Relaxed crystal structures

InTaN2 (Pna21), relaxed in r2SCAN:
{"group": "Pna2_1", "cell": {"a": 6.176, "b": 8.799, "c": 6.233}, "sites": [["Ta", "4a", 0.027, 0.1248, 0], ["In", "4a", 0.3905, 0.1044, 0.3615], ["N", "4a", 0.0321, 0.0135, 0.2644], ["N", "4a", 0.3106, 0.2156, 1.0144]]}

InReN2 (Imma), relaxed in r2SCAN:
{"group": "Imma", "cell": {"a": 6.009, "b": 6.294, "c": 8.207}, "sites": [["In", "4e", 0, 0.25, 0.7303], ["Re", "4e", 0, 0.25, 0.1224], ["N", "4a", 0, 0, 0], ["N", "4c", 0.25, 0.25, 0.25]]}

LaInN2 (R-3m), relaxed in r2SCAN:
{"group": "R-3m", "cell": {"a": 3.588, "c": 16.552}, "sites": [["La", "3a", 0, 0, 0], ["In", "3b", 0, 0, 0.5], ["N", "6c", 0, 0, 0.2447]]}

InNbN2 (P63/mmc), relaxed in r2SCAN:
{"group": "P6_3/mmc", "cell": {"a": 3.104, "c": 11.062}, "sites": [["In", "2a", 0, 0, 0], ["Nb", "2d", "1/3", "2/3", 0.75], ["N", "4f", "1/3", "2/3", 0.1267]]}

InNbN2 (P63/mmc), relaxed in HSEsol:
{"group": "P6_3/mmc", "cell": {"a": 3.07, "c": 10.905}, "sites": [["In", "2a", 0, 0, 0], ["Nb", "2d", "1/3", "2/3", 0.75], ["N", "4f", "1/3", "2/3", 0.127]]}

InReN2 (I-42d), relaxed in r2SCAN:
{"group": "I-42d", "cell": {"a": 5.644, "c": 9.099}, "sites": [["In", "4a", 0, 0, 0], ["Re", "4b", 0, 0, 0.5], ["N", "8d", 0.4354, 0.25, 0.125]]}

Ru2TaIn (Fm-3m), relaxed in r2SCAN:
{"group": "Fm-3m", "cell": {"a": 6.328}, "sites": [["In", "4a", 0, 0, 0], ["Ta", "4b", 0.5, 0.5, 0.5], ["Ru", "8c", 0.25, 0.25, 0.25]]}

InPaN2 (R3m), relaxed in r2SCAN:
{"group": "R3m", "cell": {"a": 3.582, "c": 21.16}, "sites": [["In", "3a", 0, 0, 0.026], ["Pa", "3a", 0, 0, 0.4991], ["N", "3a", 0, 0, 0.2028], ["N", "3a", 0, 0, 0.7747]]}

InTaN2 (P63/mmc), relaxed in r2SCAN:
{"group": "P6_3/mmc", "cell": {"a": 3.085, "c": 11.136}, "sites": [["In", "2a", 0, 0, 0], ["Ta", "2d", "1/3", "2/3", 0.75], ["N", "4f", "1/3", "2/3", 0.1274]]}
